Relaxed structures: ScCuOTe

Biaxial strain was applied to ScCuOTe in the (001) plane. Positive strain is tensile. Indices refer to the conventional cell of the ordered crystal (Pmm2). The atoms and the rest of the lattice relaxed, so that the only stress is the imposed one.

ScCuOTe (Pmm2), +1% biaxial strain in the (001) plane, relaxed in PBEsol (VASP):
{"group": "Pmm2", "cell": {"a": 3.896, "b": 4.111, "c": 4.467}, "sites": [["Cu", "1a", 0, 0, 0.5333], ["O", "1c", 0.5, 0, 0.3438], ["Sc", "1d", 0.5, 0.5, 0.3632], ["Te", "1b", 0, 0.5, 0.8669]]}

ScCuOTe (Pmm2), +2% biaxial strain in the (001) plane, relaxed in PBEsol (VASP):
{"group": "Pmm2", "cell": {"a": 3.935, "b": 4.151, "c": 4.424}, "sites": [["Cu", "1a", 0, 0, 0.5309], ["O", "1c", 0.5, 0, 0.3469], ["Sc", "1d", 0.5, 0.5, 0.3629], ["Te", "1b", 0, 0.5, 0.8666]]}

ScCuOTe (Pmm2), +3% biaxial strain in the (001) plane, relaxed in PBEsol (VASP):
{"group": "Pmm2", "cell": {"a": 3.973, "b": 4.192, "c": 4.382}, "sites": [["Cu", "1a", 0, 0, 0.5284], ["O", "1c", 0.5, 0, 0.3497], ["Sc", "1d", 0.5, 0.5, 0.3629], ["Te", "1b", 0, 0.5, 0.8663]]}

ScCuOTe (Pmm2), +3% biaxial strain in the (001) plane, other dimensions held, relaxed in PBEsol (VASP):
{"group": "Pmm2", "cell": {"a": 3.973, "b": 4.192, "c": 4.509}, "sites": [["Cu", "1a", 0, 0, 0.5333], ["O", "1c", 0.5, 0, 0.3519], ["Sc", "1d", 0.5, 0.5, 0.36], ["Te", "1b", 0, 0.5, 0.8621]]}
